Relaxed surfaces of BaAuC6 (R-3m)

Miller indices refer to the conventional cell with roughly a = 4.9 Å, c = 65.7 Å. A slab's termination, or an adsorbate's site, needn't be the most stable one. Unless it was free, the lattice is the bulk crystal's, which may come from another functional.

A (0001) slab (4 Au, 4 Ba and 24 C atoms), relaxed in r2SCAN+rVV10:
32
Lattice="4.9344 0 0 -2.4672 4.2733 0 0 0 34.4672" pbc="T T F"
C 1.234 0.712 7.872
C 3.701 0.712 7.872
C 0 1.425 7.872
C 2.467 1.424 7.902
C 0 2.849 7.902
C 2.467 2.849 7.872
C -1.233 3.561 7.872
C 1.233 3.561 7.872
Ba 0 0 10.632
Au 2.467 1.424 12.565
Au 0 2.849 12.565
Ba 0 0 14.553
C 1.236 0.714 17.234
C 3.698 0.714 17.234
C 0 1.427 17.234
C 2.467 1.424 17.234
C 0 2.849 17.234
C 2.467 2.846 17.234
C -1.231 3.56 17.234
C 1.231 3.56 17.234
Ba 0 0 19.914
Au 2.467 1.424 21.902
Au 0 2.849 21.902
Ba 0 0 23.836
C 1.234 0.712 26.595
C 3.701 0.712 26.595
C 0 1.425 26.595
C 2.467 1.424 26.565
C 0 2.849 26.565
C 2.467 2.849 26.595
C -1.233 3.561 26.595
C 1.233 3.561 26.595

A (11-20) slab (20 Au, 20 Ba and 120 C atoms), relaxed in r2SCAN+rVV10:
160
Lattice="8.5467 0 0 2.8489 21.9675 0 0 0 28.1355" pbc="T T F"
C 3.658 -0.001 8.025
C 4.889 0.001 8.025
C 3.683 8.029 8.304
C 4.917 8.028 8.3
C 6.479 13.939 8.3
C 7.713 13.939 8.304
Ba 8.557 6.415 8.577
Ba 2.838 15.552 8.577
Ba 8.553 2.279 8.765
Ba 2.842 19.689 8.765
C 2.76 -0.001 9.115
C 5.786 0.001 9.115
C 7.169 0.003 9.099
C 4.227 21.964 9.099
Au 2.864 4.305 9.217
Au 5.701 4.304 9.218
Au 5.695 17.664 9.218
Au 8.531 17.662 9.217
C 1.409 8.514 9.264
C 7.188 8.525 9.261
C 2.782 8.56 9.268
C 5.815 8.564 9.266
C 4.208 13.443 9.261
C 5.581 13.404 9.266
C 8.613 13.407 9.268
C 9.987 13.453 9.264
C 3.562 0 10.344
C 4.984 0 10.344
C 0.72 -0.001 10.361
C 7.826 0.001 10.361
C 7.852 8.975 10.418
C 9.292 8.973 10.419
C 3.584 9.084 10.389
C 5.012 9.082 10.389
C 6.383 12.885 10.389
C 7.812 12.883 10.389
C 2.104 12.995 10.419
C 3.544 12.993 10.418
Ba 4.281 6.441 11.335
Ba 7.115 15.527 11.335
C 1.426 0 11.602
C 2.842 0.001 11.596
C 5.705 -0.001 11.596
C 7.121 0 11.602
Au 1.396 4.59 11.622
Au 7.167 4.597 11.622
C 1.451 9.259 11.616
C 2.874 9.309 11.606
C 5.723 9.304 11.606
C 7.145 9.256 11.616
C 4.25 12.712 11.616
C 5.673 12.663 11.606
C 8.522 12.659 11.606
C 9.944 12.709 11.616
Au 4.228 17.37 11.622
Au 9.999 17.377 11.622
Ba 4.281 2.673 11.682
Ba 7.114 19.294 11.682
C 0.712 0 12.833
C 3.561 0.001 12.831
C 4.985 -0.001 12.831
C 7.835 0 12.833
C 3.589 9.417 12.837
C 5.006 9.414 12.837
C 7.859 9.391 12.841
C 9.284 9.394 12.841
C 2.112 12.574 12.841
C 3.536 12.576 12.841
C 6.389 12.554 12.837
C 7.806 12.551 12.837
C 1.43 0 14.068
C 2.846 0.001 14.068
C 5.701 -0.001 14.068
C 7.117 0 14.068
Ba 8.553 2.732 14.068
Au 2.86 4.695 14.068
Au 5.704 4.693 14.068
Ba 8.558 6.567 14.068
C 1.453 9.437 14.068
C 2.874 9.431 14.068
C 5.722 9.425 14.068
C 7.142 9.433 14.068
C 4.253 12.535 14.068
C 5.674 12.542 14.068
C 8.522 12.537 14.068
C 9.943 12.531 14.068
Ba 2.838 15.401 14.068
Au 5.692 17.275 14.068
Au 8.536 17.272 14.068
Ba 2.842 19.236 14.068
C 0.712 0 15.303
C 3.561 0.001 15.304
C 4.985 -0.001 15.304
C 7.835 0 15.303
C 3.589 9.417 15.298
C 5.006 9.414 15.298
C 7.859 9.391 15.295
C 9.284 9.394 15.295
C 2.112 12.574 15.295
C 3.536 12.576 15.295
C 6.389 12.554 15.298
C 7.806 12.551 15.298
C 1.426 0 16.534
C 2.842 0.001 16.54
C 5.705 -0.001 16.54
C 7.121 0 16.534
Ba 4.281 2.673 16.454
Au 1.396 4.59 16.514
Au 7.167 4.597 16.514
C 1.451 9.259 16.52
C 2.874 9.309 16.53
C 5.723 9.304 16.529
C 7.145 9.256 16.519
C 4.25 12.712 16.519
C 5.673 12.663 16.529
C 8.522 12.659 16.53
C 9.944 12.709 16.52
Au 4.228 17.37 16.514
Au 9.999 17.377 16.514
Ba 7.114 19.294 16.454
Ba 4.281 6.441 16.801
Ba 7.115 15.527 16.801
C 7.852 8.975 17.717
C 9.292 8.973 17.717
C 3.584 9.084 17.747
C 5.012 9.082 17.747
C 6.383 12.885 17.747
C 7.812 12.883 17.747
C 2.104 12.995 17.717
C 3.544 12.993 17.717
C 0.72 -0.001 17.774
C 3.562 0 17.791
C 4.984 0 17.791
C 7.826 0.001 17.774
Au 2.864 4.305 18.918
Au 5.701 4.304 18.917
C 1.409 8.514 18.871
C 7.188 8.525 18.875
C 2.782 8.56 18.868
C 5.815 8.564 18.869
C 4.208 13.443 18.875
C 5.581 13.404 18.869
C 8.613 13.407 18.868
C 9.987 13.453 18.871
Au 5.695 17.664 18.917
Au 8.531 17.662 18.918
C 2.76 -0.001 19.021
C 5.786 0.001 19.021
C 7.169 0.003 19.036
C 4.227 21.964 19.036
Ba 8.553 2.279 19.371
Ba 2.842 19.689 19.371
Ba 8.557 6.415 19.559
Ba 2.838 15.552 19.559
C 3.683 8.029 19.831
C 4.917 8.028 19.835
C 6.479 13.939 19.835
C 7.713 13.939 19.831
C 3.658 -0.001 20.111
C 4.889 0.001 20.111

A (01-18) slab (12 Au, 12 Ba and 72 C atoms), relaxed in r2SCAN+rVV10 with the first 36 atoms held:
96
Lattice="4.9344 0 0 0 24.7474 0 0 0 26.9244" pbc="T T F"
C 1.234 21.554 11.438
C 3.701 21.554 11.438
C 1.234 0.392 11.693
C 3.701 0.392 11.693
Au 2.467 5.528 11.951
C 1.231 10.644 12.199
C 3.703 10.644 12.199
C 0 0.065 12.326
C 2.467 0.09 12.339
Ba 0 3.15 12.322
Au 0 15.761 12.444
C 1.234 20.897 12.702
C 3.701 20.897 12.702
C 0 10.317 12.83
C 2.467 10.316 12.833
Ba 2.467 13.367 12.808
C 2.467 20.544 13.321
C 0 20.57 13.335
C 0 24.182 13.603
C 2.467 24.156 13.59
Ba 0 6.611 14.117
C 0 9.663 14.092
C 2.467 9.661 14.094
C 1.233 23.829 14.222
C 3.701 23.829 14.222
Au 2.467 4.217 14.48
Ba 2.467 16.828 14.603
C 0 19.888 14.585
C 2.467 19.913 14.598
C 1.236 9.334 14.725
C 3.698 9.334 14.725
Au 0 14.45 14.974
C 1.233 19.586 15.231
C 3.701 19.586 15.231
C 1.233 23.172 15.487
C 3.701 23.172 15.487
Ba 2.467 5.334 7.882
C 1.236 3.067 8.373
C 3.698 3.067 8.373
Au 0 7.643 8.416
Ba 0 15.524 8.395
C 0 2.525 8.825
C 2.467 2.521 8.849
C 1.23 13.237 8.792
C 3.705 13.237 8.792
Au 2.467 17.839 8.903
C 1.237 22.975 8.988
C 3.698 22.975 8.988
C 0 12.701 9.279
C 2.467 12.714 9.257
C 0 22.622 9.545
C 2.467 22.618 9.554
C 0 1.513 9.866
C 2.467 1.549 9.914
C 2.467 11.734 10.339
Ba 2.467 8.556 10.359
C 0 11.757 10.375
C 1.234 1.109 10.458
C 3.701 1.109 10.458
Au 0 6.225 10.844
Ba 0 18.764 10.834
C 0 21.897 10.815
C 2.467 21.881 10.812
C 1.232 11.346 10.944
C 3.703 11.346 10.944
Au 2.467 16.433 11.335
Au 0 3.545 15.589
C 1.236 8.632 15.98
C 3.699 8.632 15.98
Ba 2.467 1.214 16.091
Au 2.467 13.753 16.081
C 0 22.845 16.113
C 2.467 22.829 16.109
C 2.467 8.221 16.549
C 1.234 18.87 16.466
C 3.701 18.87 16.466
C 0 8.244 16.585
Ba 0 11.422 16.565
C 0 18.429 17.01
C 2.467 18.466 17.058
C 0 22.108 17.37
C 2.467 22.103 17.38
C 2.467 7.277 17.645
C 0 7.264 17.667
C 1.231 21.751 17.936
C 3.704 21.751 17.936
Au 0 2.139 18.021
C 1.237 6.741 18.132
C 3.697 6.741 18.132
C 0 17.457 18.075
C 2.467 17.454 18.1
Ba 2.467 4.454 18.529
Au 2.467 12.335 18.508
C 1.231 16.911 18.552
C 3.703 16.911 18.552
Ba 0 14.644 19.043

A (10-17) slab (12 Au, 12 Ba and 72 C atoms), relaxed in r2SCAN+rVV10 with the first 32 atoms held:
96
Lattice="4.9344 0 0 -2.4672 24.1246 0 0 0 26.2434" pbc="T T F"
C 1.234 3.556 11.791
C 3.701 3.556 11.791
Au 0 8.699 11.803
C -1.231 13.822 11.826
C 1.231 13.822 11.826
Au 2.467 18.943 11.846
C -1.234 24.086 11.859
C 1.234 24.086 11.859
Ba 2.467 11.071 12.291
Ba 0 21.299 12.341
C 0 3.852 12.44
C 2.467 3.877 12.427
C 0 0.23 12.519
C 2.467 0.257 12.507
C 0 14.116 12.473
C 2.467 14.117 12.476
C 2.467 4.439 13.736
C 0 4.466 13.725
C 0 0.844 13.804
C 2.467 0.819 13.816
C 0 14.703 13.768
C 2.467 14.705 13.77
Ba 2.467 7.521 13.902
Ba 0 17.749 13.953
C 1.233 4.735 14.385
C 3.701 4.735 14.385
Au 0 9.877 14.397
C -1.236 14.998 14.417
C 1.236 14.998 14.417
Au 2.467 20.122 14.44
C 1.234 1.14 14.452
C 3.701 1.14 14.452
Ba 0 9.154 7.763
Ba 2.467 19.377 7.752
C 1.235 1.804 7.909
C 3.699 1.804 7.909
Au 2.467 6.821 8.153
Au 0 17.043 8.202
C 1.23 11.416 8.284
C 3.705 11.416 8.284
C -1.236 21.608 8.389
C 1.236 21.608 8.389
C 0 2.079 8.502
C 2.467 2.083 8.505
C 0 11.924 8.8
C 2.467 11.913 8.777
C 0 22.123 8.872
C 2.467 22.126 8.895
C 0 2.671 9.842
C 2.467 2.689 9.836
C 0 12.808 9.946
C 2.467 12.833 9.911
Ba 0 5.78 10.025
C 2.467 23.033 10.017
C 0 23.07 9.972
Ba 2.467 16.008 10.092
C 1.235 2.962 10.486
C 3.699 2.962 10.486
C -1.232 13.188 10.535
C 1.232 13.188 10.535
C -1.234 23.439 10.587
C 1.234 23.439 10.587
Au 2.467 8.081 10.662
Au 0 18.309 10.706
Au 2.467 10.511 15.537
Au 0 20.74 15.581
C 1.234 5.382 15.656
C 3.701 5.382 15.656
C -1.236 15.633 15.708
C 1.236 15.633 15.708
C 1.235 1.734 15.757
C 3.699 1.734 15.757
C 0 5.788 16.227
Ba 0 12.812 16.152
Ba 2.467 23.04 16.218
C 2.467 5.75 16.271
C 0 15.987 16.333
C 2.467 16.012 16.298
C 0 2.025 16.401
C 2.467 2.007 16.408
C 0 6.695 17.348
C 2.467 6.698 17.372
C 2.467 16.896 17.443
C 0 16.908 17.466
C 0 2.617 17.742
C 2.467 2.613 17.739
C 1.231 7.213 17.854
C 3.703 7.213 17.854
Au 2.467 11.777 18.042
C -1.237 17.405 17.959
C 1.237 17.405 17.959
Au 0 22 18.09
C 1.235 2.892 18.335
C 3.699 2.892 18.335
Ba 0 9.444 18.491
Ba 2.467 19.666 18.48

A (0 1 -1 17) slab (16 Au, 16 Ba and 96 C atoms), relaxed in r2SCAN+rVV10 with the first 47 atoms held:
128
Lattice="4.9344 0 0 2.4672 32.695 0 0 0 27.5004" pbc="T T F"
C 2.467 15.804 11.942
C 4.934 15.807 11.94
Ba 2.467 19.727 12.025
Ba 4.934 25.511 12.042
C 4.934 29.441 12.134
C 1.234 1.621 12.207
C 3.701 1.621 12.207
C 2.467 29.461 12.156
C 1.236 15.278 12.419
C 3.698 15.278 12.419
Au 4.934 22.097 12.518
C 2.467 1.113 12.707
C 4.934 1.094 12.687
C 2.467 28.386 13.091
C 4.934 28.405 13.111
Au 4.934 7.402 13.28
C 1.236 14.221 13.379
C 3.698 14.221 13.379
C 2.467 0.038 13.642
C 3.701 27.878 13.591
C 6.168 27.878 13.591
C 4.934 0.058 13.664
Ba 4.934 3.988 13.756
Ba 2.467 9.772 13.773
C 2.467 13.695 13.856
C 4.934 13.692 13.858
C 3.701 32.207 14.122
C 6.168 32.207 14.122
Au 2.467 6.346 14.236
Au 4.934 19.988 14.433
C 3.701 26.822 14.547
C 6.168 26.822 14.547
C 2.467 12.642 14.811
C 4.934 12.639 14.813
Ba 4.934 16.562 14.897
Ba 2.467 22.346 14.913
C 2.467 26.276 15.005
C 4.934 26.295 15.027
C 3.701 31.151 15.078
C 6.168 31.151 15.078
C 1.231 12.113 15.291
C 3.703 12.113 15.291
Au 2.467 18.932 15.389
C 2.467 30.643 15.579
C 4.934 30.624 15.558
C 2.467 25.24 15.983
C 4.934 25.221 15.962
Ba 4.934 9.297 8.081
C 2.467 6.758 8.31
C 4.934 6.728 8.355
Au 2.467 12.226 8.543
C 1.238 6.073 8.61
C 3.696 6.073 8.61
C 1.236 0.572 8.945
C 3.698 0.572 8.945
Au 4.934 26.489 9.012
Ba 4.934 21.856 9.135
C 2.467 0.014 9.333
C 4.934 0.02 9.325
C 2.467 19.276 9.348
Ba 2.467 28.514 9.255
C 1.237 4.827 9.368
C 3.698 4.827 9.368
C 4.934 19.264 9.412
C 3.697 18.609 9.677
C 6.172 18.609 9.677
C 2.467 4.261 9.805
C 4.934 4.273 9.811
Au 2.467 25.234 9.79
C 2.467 31.573 10.239
C 4.934 31.563 10.233
C 3.698 17.394 10.489
C 6.171 17.394 10.489
Au 2.467 10.435 10.6
C 4.934 3.177 10.732
Ba 4.934 12.876 10.744
C 3.702 31.036 10.705
C 6.167 31.036 10.705
C 2.467 3.19 10.754
Ba 2.467 7.146 11.016
C 2.467 16.848 10.953
C 4.934 16.868 10.97
C 1.234 2.654 11.217
C 3.7 2.654 11.217
Au 4.934 9.602 11.512
Au 2.467 23.1 11.598
C 3.702 29.976 11.669
C 6.167 29.976 11.669
Au 2.467 4.15 16.011
C 1.231 11.056 16.28
C 3.703 11.056 16.28
Ba 4.934 6.607 16.519
C 3.7 24.718 16.457
C 6.168 24.718 16.457
C 2.467 29.561 16.511
C 4.934 29.556 16.508
Ba 2.467 0.882 16.808
C 2.467 10.528 16.765
C 4.934 10.536 16.765
Au 4.934 3.311 16.922
C 3.7 29.011 16.949
C 6.168 29.011 16.949
Au 2.467 16.568 17.053
C 3.701 23.625 17.371
C 6.168 23.625 17.371
C 2.467 9.445 17.711
C 4.934 9.463 17.721
C 4.934 23.029 17.74
Ba 2.467 13.367 17.782
C 2.467 23.044 17.792
C 3.701 27.832 17.807
C 6.168 27.832 17.807
Au 4.934 15.343 17.905
C 1.23 8.9 18.165
C 3.705 8.9 18.165
C 2.467 27.274 18.161
C 4.934 27.269 18.16
Ba 4.934 18.784 18.279
C 2.467 21.746 18.446
C 4.934 21.759 18.424
C 3.703 21.085 18.695
C 6.165 21.085 18.695
C 1.228 7.658 18.934
C 3.706 7.658 18.934
Au 4.934 1.542 18.997
C 2.467 7.008 19.193
C 4.934 6.978 19.239
Ba 2.467 4.439 19.45

A (11-23) slab (20 Au, 20 Ba and 120 C atoms), relaxed in r2SCAN+rVV10 with the first 76 atoms held:
160
Lattice="8.5467 0 0 -1.4244 22.1057 0 0 0 30.1419" pbc="T T F"
C 0.712 8.312 12.435
C 3.561 8.31 12.435
C 4.986 8.311 12.435
C 7.834 8.31 12.435
C 0.003 21.004 12.619
C 1.424 21.004 12.619
C 4.273 21.004 12.619
C 5.695 21.004 12.619
C -0.712 11.592 12.804
C 2.137 11.591 12.803
C 3.561 11.592 12.803
C 6.41 11.591 12.804
Ba 0 1.579 12.92
Au 2.849 3.525 13.139
Au 5.698 3.524 13.139
Ba 0 5.453 13.355
C 2.849 8.145 13.658
C 5.698 8.145 13.658
C 1.425 8.173 13.661
C 7.122 8.174 13.661
C -0.711 20.866 13.848
C 2.135 20.867 13.843
C 3.563 20.867 13.843
C 6.409 20.866 13.848
C 0 11.483 14.032
C 1.424 11.455 14.029
C 4.274 11.454 14.029
C 5.698 11.483 14.033
Ba 2.849 14.174 14.335
Au 0 16.102 14.551
Au 5.698 16.103 14.551
Ba 2.849 18.048 14.77
C 0.712 8.036 14.887
C 3.561 8.035 14.886
C 4.986 8.036 14.886
C 7.834 8.035 14.887
C 0 20.729 15.071
C 1.422 20.729 15.071
C 4.276 20.729 15.071
C 5.698 20.729 15.071
C -0.712 11.317 15.255
C 2.137 11.316 15.255
C 3.561 11.317 15.256
C 6.41 11.316 15.255
Ba 4.273 1.304 15.372
Au 1.424 3.249 15.59
Au 7.122 3.25 15.591
Ba 4.273 5.178 15.807
C 1.424 7.869 16.109
C 2.849 7.898 16.113
C 5.698 7.897 16.113
C 7.122 7.869 16.109
C -0.711 20.591 16.294
C 2.135 20.591 16.299
C 3.563 20.591 16.299
C 6.409 20.591 16.294
C 0 11.178 16.481
C 1.424 11.207 16.484
C 4.273 11.207 16.484
C 5.697 11.179 16.481
Ba 7.122 13.899 16.787
Au 1.424 15.828 17.003
Au 4.273 15.827 17.003
Ba 7.122 17.773 17.222
C 0.712 7.761 17.338
C 3.561 7.76 17.339
C 4.986 7.761 17.339
C 7.834 7.76 17.338
C 0.003 20.454 17.523
C 1.424 20.454 17.523
C 4.273 20.453 17.523
C 5.695 20.453 17.523
C -0.712 11.042 17.707
C 2.137 11.041 17.707
C 3.561 11.042 17.707
C 6.41 11.04 17.707
C -0.807 13.493 8.47
C 6.505 13.493 8.47
Ba 2.85 15.072 8.965
C -0.809 21.561 9.089
C 6.506 21.561 9.09
C 0.093 12.839 9.358
C 5.605 12.838 9.358
C 1.465 12.884 9.359
C 4.233 12.881 9.357
Ba 2.849 19.265 9.41
Au 0.007 17.11 9.773
Au 5.69 17.114 9.765
C 0.616 8.123 10.113
C 7.931 8.124 10.111
Ba 4.273 6.286 10.197
C 0.089 21.392 10.167
C 1.471 21.426 10.152
C 4.226 21.427 10.152
C 5.608 21.392 10.167
Ba 4.273 1.693 10.275
C -0.711 12.183 10.407
C 6.408 12.183 10.407
C 2.13 12.284 10.447
C 3.568 12.283 10.446
Au 1.399 3.793 10.79
Au 7.149 3.792 10.791
C 1.517 8.246 11.203
C 2.894 8.248 11.188
C 7.031 8.246 11.203
C 5.654 8.251 11.188
C -0.713 21.174 11.378
C 2.128 21.209 11.395
C 3.569 21.209 11.395
C 6.411 21.174 11.378
C 0 11.821 11.59
C 5.697 11.821 11.59
C 1.422 11.862 11.602
C 4.275 11.863 11.602
Ba 7.122 14.713 11.602
Au 1.464 16.471 12.131
Au 4.241 16.473 12.129
Ba 7.124 18.354 12.421
Ba -0.002 0.998 17.72
Au 2.882 2.879 18.013
Au 5.658 2.881 18.011
Ba 0 4.639 18.54
C 2.847 7.489 18.539
C 5.7 7.49 18.54
C 1.425 7.531 18.552
C 7.122 7.531 18.552
C 2.128 20.248 18.747
C 3.57 20.249 18.747
C -0.713 20.284 18.764
C 6.411 20.284 18.764
C 0.091 11.106 18.939
C 5.605 11.106 18.939
C 1.468 11.101 18.954
C 4.229 11.104 18.954
Au -0.027 15.56 19.351
Au 5.723 15.559 19.352
C 3.554 7.069 19.696
C 4.992 7.068 19.695
C 0.714 7.169 19.735
C 7.833 7.169 19.735
Ba 2.849 13.066 19.945
Ba 2.85 17.659 19.867
C 6.506 11.229 20.029
C 7.738 11.228 20.031
C 1.472 20.03 19.99
C 4.226 20.032 19.99
C 0.089 20.065 19.975
C 5.609 20.066 19.975
Au 1.432 2.238 20.377
Au 7.115 2.242 20.369
Ba 4.273 0.087 20.732
C 1.517 6.514 20.784
C 2.89 6.471 20.785
C 5.657 6.468 20.783
C 7.03 6.513 20.783
C -0.809 19.897 21.052
C 6.507 19.897 21.052
Ba 4.272 4.28 21.177
C 0.617 5.859 21.672
C 7.929 5.859 21.672

A (11-29) slab (20 Au, 20 Ba and 120 C atoms), relaxed in r2SCAN+rVV10 with the first 60 atoms held:
160
Lattice="8.5467 0 0 -1.4244 23.181 0 0 0 27.4856" pbc="T T F"
Ba 7.122 15.355 11.637
C -0.712 12.367 11.932
C 2.137 12.367 11.931
C 3.561 12.368 11.932
C 6.41 12.366 11.932
C 1.425 8.844 12.047
C 2.849 8.817 12.037
C 5.698 8.817 12.037
C 7.122 8.845 12.047
Ba 4.273 1.768 12.266
Au 1.424 17.194 12.257
Au 4.273 17.193 12.256
C -0.711 22 12.571
C 2.135 21.999 12.576
C 3.563 21.998 12.576
C 6.409 22 12.571
Au 1.424 3.623 12.891
Au 7.122 3.624 12.891
Ba 7.122 19.049 12.882
C 0 12 13.11
C 1.424 11.974 13.101
C 4.274 11.973 13.101
C 5.698 12.001 13.11
C 7.834 8.45 13.216
C 0.712 8.451 13.216
C 3.561 8.45 13.215
C 4.986 8.451 13.216
Ba 4.273 5.463 13.511
C 0.003 21.605 13.743
C 1.424 21.606 13.743
C 4.273 21.605 13.743
C 5.695 21.605 13.743
Ba 2.849 14.567 13.975
C -0.712 11.58 14.27
C 2.137 11.579 14.27
C 3.561 11.58 14.27
C 6.41 11.579 14.269
C 1.424 8.029 14.376
C 7.122 8.029 14.376
C 2.849 8.057 14.385
C 5.698 8.056 14.385
Ba 0 0.98 14.604
Au 0 16.406 14.594
Au 5.698 16.407 14.595
C -0.711 21.211 14.914
C 2.135 21.212 14.909
C 3.563 21.212 14.909
C 6.409 21.211 14.914
Au 2.849 2.836 15.229
Au 5.698 2.836 15.229
Ba 2.849 18.262 15.22
C 0 11.185 15.439
C 1.424 11.213 15.448
C 4.273 11.213 15.448
C 5.697 11.186 15.439
C 0.712 7.663 15.554
C 3.561 7.662 15.554
C 4.986 7.663 15.554
C 7.834 7.662 15.553
Ba 0 4.675 15.849
C 3.657 0.105 7.944
C 4.889 0.104 7.944
Ba 7.123 21.004 8.058
Au 1.374 5.304 8.484
Au 7.17 5.302 8.484
C 3.635 9.736 8.516
C 4.914 9.733 8.515
C 0.629 9.789 8.558
C 7.92 9.788 8.558
Ba 4.272 6.828 8.682
C 0.046 14.072 8.745
C 1.351 14.087 8.707
C 4.344 14.085 8.706
C 5.649 14.07 8.744
Ba 2.85 16.301 9.024
C 1.335 23.042 9.009
C 4.363 23.041 9.009
C -0.048 23.08 8.999
C 5.746 23.079 8.999
Ba 0 2.294 9.264
C 1.438 9.51 9.663
C 2.843 9.495 9.658
C 5.705 9.493 9.658
C 7.11 9.508 9.663
C -0.72 13.325 9.664
C 6.415 13.323 9.663
C 2.136 13.394 9.677
C 3.56 13.393 9.676
Au -0.004 18.312 9.986
Au 5.703 18.312 9.986
C 2.138 22.731 10.199
C 3.56 22.731 10.199
C -0.704 22.761 10.219
C 6.402 22.761 10.219
Au 2.878 4.419 10.658
Au 5.667 4.42 10.659
Ba 2.849 19.788 10.747
C 0.005 12.796 10.776
C 1.428 12.841 10.791
C 4.268 12.84 10.791
C 5.692 12.794 10.775
C 0.712 9.21 10.863
C 3.562 9.163 10.852
C 4.985 9.163 10.851
C 7.835 9.21 10.863
Ba -0.001 6.149 11.25
C 0.002 22.387 11.403
C 1.418 22.381 11.399
C 4.28 22.381 11.399
C 5.696 22.387 11.403
C 0.002 20.824 16.083
C 1.418 20.83 16.086
C 4.28 20.83 16.086
C 5.696 20.824 16.082
Ba 7.123 13.881 16.236
C 6.41 10.82 16.623
C 7.834 10.82 16.623
C 2.137 10.867 16.634
C 3.56 10.867 16.634
Ba 4.273 0.241 16.739
C 1.43 7.236 16.71
C 2.854 7.19 16.695
C 5.694 7.189 16.695
C 7.118 7.234 16.709
Au 1.455 15.609 16.827
Au 4.244 15.611 16.828
C 6.402 20.45 17.267
C -0.704 20.45 17.267
C 2.138 20.48 17.287
C 3.56 20.48 17.287
Au 1.42 1.718 17.5
Au 7.126 1.718 17.499
C 3.562 6.637 17.809
C 4.987 6.636 17.809
C 0.707 6.706 17.823
C 7.842 6.705 17.822
C 0.012 10.522 17.822
C 1.417 10.537 17.828
C 4.279 10.535 17.827
C 5.684 10.52 17.822
Ba 7.122 17.736 18.222
Ba 4.272 3.729 18.462
C -0.048 20.132 18.487
C 5.746 20.131 18.486
C 1.335 20.17 18.476
C 4.363 20.169 18.476
C 1.473 5.96 18.742
C 7.077 5.958 18.74
C 2.778 5.945 18.78
C 5.771 5.943 18.779
Ba 2.85 13.202 18.803
C 6.493 10.241 18.927
C 7.749 10.242 18.927
C 2.208 10.296 18.97
C 3.487 10.294 18.969
Au -0.047 14.728 19.001
Au 5.748 14.726 19.001
Ba 7.121 22.206 19.428
C 2.233 19.926 19.542
C 3.465 19.925 19.541

A (11-23) slab (20 Au, 20 Ba and 120 C atoms), relaxed in r2SCAN+rVV10 with the first 52 atoms held:
160
Lattice="8.5467 0 0 -1.4244 22.1057 0 0 0 28.054" pbc="T T F"
Ba 4.273 2.405 11.876
Au 1.424 4.35 12.095
Au 7.122 4.351 12.095
Ba 4.273 6.279 12.311
C 1.424 8.971 12.614
C 2.849 9 12.617
C 5.698 8.999 12.617
C 7.122 8.971 12.614
C -0.711 21.693 12.799
C 2.135 21.692 12.804
C 3.563 21.692 12.804
C 6.409 21.693 12.799
C 0 12.28 12.985
C 1.424 12.309 12.989
C 4.273 12.309 12.989
C 5.697 12.281 12.985
Ba 7.122 15 13.291
Au 1.424 16.929 13.507
Au 4.273 16.928 13.507
Ba 7.122 18.875 13.726
C 0.712 8.862 13.843
C 3.561 8.861 13.843
C 4.986 8.862 13.843
C 7.834 8.861 13.842
C 0.003 21.555 14.027
C 1.424 21.555 14.027
C 4.273 21.555 14.027
C 5.695 21.555 14.027
C -0.712 12.143 14.212
C 2.137 12.142 14.211
C 3.561 12.143 14.211
C 6.41 12.142 14.211
Ba 0 2.13 14.328
Au 2.849 4.076 14.547
Au 5.698 4.075 14.547
Ba 0 6.004 14.763
C 1.425 8.723 15.069
C 2.849 8.695 15.065
C 5.698 8.695 15.065
C 7.122 8.725 15.069
C -0.711 21.417 15.255
C 2.135 21.418 15.25
C 3.563 21.417 15.25
C 6.409 21.417 15.255
C 0 12.033 15.44
C 1.424 12.005 15.437
C 4.274 12.004 15.437
C 5.698 12.034 15.44
Ba 2.849 14.725 15.743
Au 0 16.653 15.959
Au 5.698 16.654 15.959
Ba 2.849 18.599 16.178
C 3.657 0.248 8.038
C 4.889 0.248 8.039
Ba 7.123 15.894 8.147
C 0.084 13.66 8.325
C 5.61 13.661 8.325
C 1.395 13.617 8.366
C 4.3 13.618 8.367
Ba 7.123 20.033 8.406
Au 1.412 17.975 8.71
Au 4.286 17.975 8.71
Ba 0 2.402 8.991
C 0.641 9.252 8.985
C 3.646 9.259 9.01
C 4.903 9.26 9.01
C 7.909 9.256 8.985
C 1.378 0.114 9.104
C 2.761 0.092 9.118
C 5.785 0.091 9.118
C 7.169 0.113 9.104
C 2.143 12.946 9.364
C 3.552 12.947 9.364
C -0.712 13.115 9.378
C 6.407 13.115 9.378
Au 2.877 4.576 9.729
Au 5.668 4.575 9.729
Ba -0.002 6.514 9.92
C 1.434 9.221 10.151
C 2.837 9.206 10.151
C 5.711 9.209 10.151
C 7.115 9.224 10.151
C 2.137 22.003 10.332
C 3.56 22.002 10.332
Ba 2.849 15.499 10.357
C -0.705 22.035 10.352
C 6.403 22.035 10.352
C 1.418 12.643 10.555
C 4.279 12.644 10.556
C -0.005 12.72 10.563
C 5.701 12.721 10.563
Au -0.031 17.317 11.09
Au 5.729 17.318 11.09
C 0.711 9.122 11.386
C 3.563 9.139 11.386
C 4.985 9.139 11.386
C 7.837 9.122 11.386
Ba 2.849 19.171 11.39
C 1.418 21.843 11.574
C 4.28 21.843 11.574
C 0.002 21.852 11.578
C 5.696 21.852 11.578
C 2.136 12.431 11.769
C 3.561 12.432 11.769
C -0.712 12.452 11.766
C 6.409 12.452 11.766
C 0.713 8.552 16.288
C 3.561 8.573 16.285
C 4.986 8.573 16.285
C 7.834 8.552 16.288
C 0.002 21.258 16.476
C 1.418 21.267 16.48
C 4.28 21.267 16.48
C 5.696 21.258 16.476
Ba 4.273 1.833 16.664
C -0.714 11.882 16.668
C 2.138 11.865 16.668
C 3.559 11.865 16.668
C 6.411 11.883 16.668
Au 1.393 3.686 16.964
Au 7.153 3.687 16.964
C 1.421 8.283 17.491
C 7.127 8.284 17.491
C 2.844 8.36 17.498
C 5.705 8.362 17.499
Ba 4.274 5.505 17.697
C -0.705 21.074 17.702
C 2.137 21.107 17.722
C 3.56 21.107 17.722
C 6.403 21.074 17.702
C 0.007 11.78 17.903
C 1.411 11.795 17.903
C 4.285 11.798 17.903
C 5.689 11.783 17.903
Ba 7.124 14.49 18.134
Au 1.454 16.429 18.325
Au 4.245 16.428 18.325
C 0.715 7.889 18.676
C 7.834 7.889 18.676
C 3.57 8.057 18.69
C 4.979 8.058 18.69
C -0.047 20.891 18.95
C 1.337 20.913 18.936
C 4.361 20.912 18.936
C 5.744 20.891 18.95
C 2.219 11.744 19.044
C 3.476 11.746 19.044
C 7.76 11.748 19.069
C 6.481 11.752 19.069
Ba 7.122 18.603 19.063
Au 2.836 3.029 19.344
Au 5.71 3.029 19.344
Ba 0 0.971 19.648
C 1.512 7.343 19.729
C 7.038 7.345 19.729
C 2.822 7.386 19.687
C 5.728 7.387 19.688
Ba 0 5.11 19.907
C 2.233 20.756 20.015
C 3.465 20.756 20.016
